Relaxed structures from a DFT study of the aqueous cleavage of the Nb-N bond of NbO(OH)2-NHNbO(OH)2 (a cluster model of the oxidised surface of a nitride of Nb) by OH⁻; 3 further explicit waters, hydrolysis

They can include metastable forms and fragments. Learned potentials proposed many of the starting structures.

The reactants' complex (12 H, 1 N, 2 Nb and 10 O atoms, charge -1, singlet), relaxed in B3LYP-D4 in a continuum of water:
25
pbc="F F F"
O 2.225 2.563 -1.738
Nb 1.467 1.347 -0.744
O 1.148 2.202 0.968
O 2.855 0.141 0.045
N -0.711 1.483 -0.857
Nb -2.096 0.148 0.388
O -2.88 -1.419 1.319
O -2.813 -0.362 -1.396
O -0.733 0.45 1.825
O -0.502 -1.563 -0.323
O 0.976 -0.15 -2.031
O 1.377 -1.445 1.693
O -3.239 1.4 0.811
H 2.045 -0.936 1.165
H 3.42 -0.373 -0.552
H -1.017 1.386 -1.828
H -2.331 -0.992 -1.952
H -0.024 -0.213 1.949
H 0.054 -1.185 -1.057
H 1.734 -0.564 -2.472
H 0.455 1.729 1.497
H -2.456 -2.283 1.213
H 1.87 -2.058 2.257
H 0.145 -1.742 0.395
H -0.97 2.434 -0.576

The products' complex (12 H, 1 N, 2 Nb and 10 O atoms, charge -1, singlet), relaxed in B3LYP-D4 in a continuum of water:
25
pbc="F F F"
O 2.642 2.457 -1.684
Nb 1.324 1.711 -0.823
O 2.109 0.538 0.509
O 0.654 2.996 0.471
N 1.128 -0.306 -1.898
Nb -1.527 -0.113 1.223
O -1.096 -1.47 -0.247
O -0.937 1.556 2.201
O 0.222 -0.83 1.947
O -2.323 1.041 -0.119
O -0.389 1.969 -1.853
O 0.507 -3.447 0.571
O -2.857 -0.807 2.123
H 0.378 -0.824 -1.408
H 0.043 2.597 1.146
H 1.98 -0.867 -1.826
H -0.414 1.422 3.006
H 0.403 -1.77 1.761
H -1.716 1.424 -0.804
H -0.505 1.586 -2.735
H 1.492 -0.006 1.069
H -1.813 -1.624 -0.88
H -0.027 -4.153 0.962
H -0.151 -2.815 0.175
H 0.874 -0.264 -2.888
